Relaxed structures: In2Se3-up on GaS

In the stack, the two sheets are strained by up to about 3% to share a cell.

The stack (Ga8In6S8Se9), relaxed in r2SCAN+rVV10:
31
Lattice="7.0675 0 0 -3.5337 6.1206 0 0 0 28.9923" pbc="T T F"
S 0 2.04 6.986
S 3.534 2.04 6.987
S -1.767 5.101 6.986
S 1.767 5.101 6.986
Ga 0 0 8.082
Ga -1.766 3.061 8.081
Ga 1.766 3.061 8.081
Ga 0 6.12 8.081
Ga 0.001 0 10.517
Ga -1.765 3.061 10.515
Ga 1.765 3.062 10.515
Ga 0 6.118 10.515
S -0.001 2.041 11.615
S 3.532 2.039 11.6
S -1.766 5.1 11.614
S 1.769 5.102 11.614
Se 0.308 0.17 15.258
Se 3.846 2.211 15.269
Se 0.309 4.25 15.258
In 2.665 0.167 16.561
In -0.866 2.21 16.562
In 2.666 4.252 16.56
Se 5.021 0.17 18.239
Se 1.488 2.21 18.239
Se -2.045 4.25 18.24
In 5.023 0.17 20.761
In 1.486 2.211 20.759
In -2.046 4.252 20.759
Se 0.311 0.17 21.978
Se 3.844 2.211 21.977
Se 0.309 4.25 21.978
